Relaxed surfaces of BC2TmY (I4mm)

Miller indices refer to the conventional cell with roughly a = 3.6 Å, c = 11.0 Å. A slab's termination, or an adsorbate's site, needn't be the most stable one. Unless it was free, the lattice is the bulk crystal's, which may come from another functional.

A (110) slab with H added as an adsorbate (3 B, 6 C, 1 H, 3 Tm and 3 Y atoms), relaxed in RPBE with the first 10 atoms held:
16
Lattice="5.1091 0 0 -2.5546 5.5445 0 0 0 20.4091" pbc="T T F"
B 0 0.01 6.4
C 0 1.508 6.39
Y 2.555 1.694 6.439
C 2.555 4.055 6.432
Tm 0 3.83 6.541
C 2.555 1.483 8.955
Y 0 1.586 8.955
Tm 2.555 3.834 8.955
C 0 3.998 8.955
B 0 5.518 8.955
C 2.555 4.105 11.391
B 0 0.042 11.5
C 0 1.529 11.463
Tm 0 3.9 11.467
Y 2.555 1.674 11.559
H 0.001 5.499 12.835

A (110) slab with H added as an adsorbate (3 B, 6 C, 1 H, 3 Tm and 3 Y atoms), relaxed in RPBE with the first 10 atoms held:
16
Lattice="5.1091 0 0 -2.5546 5.5445 0 0 0 20.4091" pbc="T T F"
B 0 0.01 6.4
C 0 1.508 6.39
Y 2.555 1.694 6.439
C 2.555 4.055 6.432
Tm 0 3.83 6.541
C 2.555 1.483 8.955
Y 0 1.586 8.955
Tm 2.555 3.834 8.955
C 0 3.998 8.955
B 0 5.518 8.955
Tm 0 3.854 11.342
Y 2.555 1.608 11.394
B 0 0.06 11.516
C 0 1.53 11.516
C 2.554 4.057 11.588
H 2.552 3.709 12.663

A (110) slab with O added as an adsorbate (3 B, 6 C, 1 O, 3 Tm and 3 Y atoms), relaxed in RPBE with the first 10 atoms held:
16
Lattice="5.1091 0 0 -2.5546 5.5445 0 0 0 20.4091" pbc="T T F"
B 0 0.01 6.4
C 0 1.508 6.39
Y 2.555 1.694 6.439
C 2.555 4.055 6.432
Tm 0 3.83 6.541
C 2.555 1.483 8.955
Y 0 1.586 8.955
Tm 2.555 3.834 8.955
C 0 3.998 8.955
B 0 5.518 8.955
C 2.474 4.543 11.189
Tm 0.053 4.164 11.37
C -0.007 1.87 11.517
Y 2.638 2.031 11.702
B 0.425 0.364 11.796
O 1.709 0.259 12.543

A (110) slab with O added as an adsorbate (3 B, 6 C, 1 O, 3 Tm and 3 Y atoms), relaxed in RPBE with the first 10 atoms held:
16
Lattice="5.1091 0 0 -2.5546 5.5445 0 0 0 20.4091" pbc="T T F"
B 0 0.01 6.4
C 0 1.508 6.39
Y 2.555 1.694 6.439
C 2.555 4.055 6.432
Tm 0 3.83 6.541
C 2.555 1.483 8.955
Y 0 1.586 8.955
Tm 2.555 3.834 8.955
C 0 3.998 8.955
B 0 5.518 8.955
C 2.555 4.746 11.093
Tm 0.001 4.374 11.428
B -0.003 0.59 11.551
C -0.001 2.059 11.614
Y 2.554 2.111 12.093
O 2.553 0.296 12.902

A (110) slab (3 B, 6 C, 3 Tm and 3 Y atoms), relaxed in RPBE with the first 10 atoms held:
15
Lattice="5.1091 0 0 -2.5546 5.5445 0 0 0 20.4091" pbc="T T F"
B 0 0.01 6.4
C 0 1.508 6.39
Y 2.555 1.694 6.439
C 2.555 4.055 6.432
Tm 0 3.83 6.541
C 2.555 1.483 8.955
Y 0 1.586 8.955
Tm 2.555 3.834 8.955
C 0 3.998 8.955
B 0 5.518 8.955
Tm 0 3.837 11.364
B 0 0.014 11.508
C 0.001 1.512 11.518
Y 2.555 1.702 11.475
C 2.553 4.059 11.469
